Relaxed point defects in V5Co (Cmmm)

Each is one defect in a periodic cell, named by the atoms that it adds and removes. Nearby atoms may have rearranged, and its site needn't be the most stable one. Unless it was free, the lattice is the bulk crystal's, which may come from another functional.

Ga in place of one V atom (Co10GaV49, net moment 2 μB), relaxed in r2SCAN:
60
Lattice="-7.3831 6.144 0 -14.7662 0 0 -5.9065 0 8.4024" pbc="T T T"
V -11.829 0 0.002
V -5.916 0 0.001
Ga 0 0 0
V -10.358 2.023 -0.001
V -7.383 2.037 0
V -4.409 2.023 0.001
V -16.268 2.107 0.001
V -8.885 4.037 0.001
V -17.741 4.121 -0.001
V -14.766 4.107 0
V -11.792 4.121 0.001
Co -13.252 0 2.106
Co -10.34 0 2.102
Co -7.38 0 2.11
Co -4.426 0 2.107
Co -1.519 0 2.111
V -17.723 2.021 2.1
V -14.766 1.985 2.081
V -11.809 2.021 2.099
V -8.859 2.002 2.1
V -5.907 2.006 2.098
V -19.192 4.123 2.099
V -16.242 4.142 2.1
V -13.29 4.138 2.098
V -10.34 4.123 2.1
V -7.383 4.158 2.081
V -14.769 0 4.205
V -11.823 0 4.185
V -8.85 0 4.218
V -5.904 0 4.198
V -2.953 0 4.201
V -10.336 2.047 4.201
V -19.2 2.051 4.21
V -16.239 2.051 4.192
V -13.295 2.051 4.189
V -7.377 2.051 4.213
V -20.679 4.093 4.189
V -17.719 4.097 4.201
V -14.76 4.093 4.213
V -11.817 4.093 4.21
V -8.856 4.093 4.192
Co -19.154 0 6.291
Co -16.246 0 6.295
Co -13.292 0 6.293
Co -10.333 0 6.301
Co -7.421 0 6.296
V -20.672 1.985 6.322
V -17.716 2.021 6.303
V -14.765 2.006 6.304
V -11.814 2.002 6.302
V -8.863 2.021 6.303
V -22.148 4.138 6.304
V -19.197 4.142 6.302
V -16.246 4.123 6.303
V -10.333 4.123 6.303
V -13.289 4.158 6.322
V -14.757 0 8.401
V -8.843 0 8.401
V -19.171 2.107 8.401
V -11.788 4.037 8.401

Ga in place of one Co atom (Co9GaV50, net moment 1.9 μB), relaxed in r2SCAN:
60
Lattice="-7.3831 6.144 0 -14.7662 0 0 -5.9065 0 8.4024" pbc="T T T"
V -2.964 0 -0.001
V -13.289 2.031 0.017
V -5.906 4.113 0.017
Ga -13.29 0 2.101
Co -10.326 0 2.101
Co -7.377 0 2.099
Co -4.435 0 2.102
Co -1.487 0 2.1
V -17.719 1.989 2.102
V -8.86 1.989 2.099
V -5.906 1.996 2.101
V -14.816 2.053 2.101
V -11.763 2.053 2.1
V -19.146 4.091 2.1
V -13.29 4.148 2.101
V -7.433 4.091 2.101
V -16.243 4.155 2.099
V -10.336 4.155 2.102
V -14.814 0 4.225
V -11.764 0 4.228
V -8.849 0 4.202
V -5.906 0 4.208
V -2.965 0 4.209
V -13.29 2.031 4.184
V -19.203 2.051 4.208
V -16.248 2.058 4.209
V -10.33 2.057 4.208
V -7.377 2.051 4.204
V -20.673 4.113 4.184
V -17.713 4.087 4.208
V -14.76 4.093 4.204
V -11.82 4.093 4.208
V -8.865 4.086 4.209
Co -19.198 0 6.314
Co -16.243 0 6.302
Co -13.288 0 6.29
Co -10.333 0 6.302
Co -7.386 0 6.302
V -20.669 2.009 6.304
V -17.724 2.007 6.306
V -14.762 2.007 6.297
V -11.817 2.009 6.3
V -8.86 2.001 6.302
V -22.145 4.137 6.297
V -19.2 4.135 6.3
V -16.243 4.143 6.302
V -13.286 4.135 6.304
V -10.341 4.137 6.306
V -17.672 0 8.379
V -14.754 0 8.395
V -11.814 0 8.395
V -5.955 0 8.375
V -22.155 2.057 8.395
V -16.238 2.058 8.394
V -13.282 2.051 8.396
V -10.343 2.051 8.4
V -23.621 4.086 8.394
V -20.666 4.093 8.396
V -17.726 4.093 8.4
V -14.772 4.087 8.395
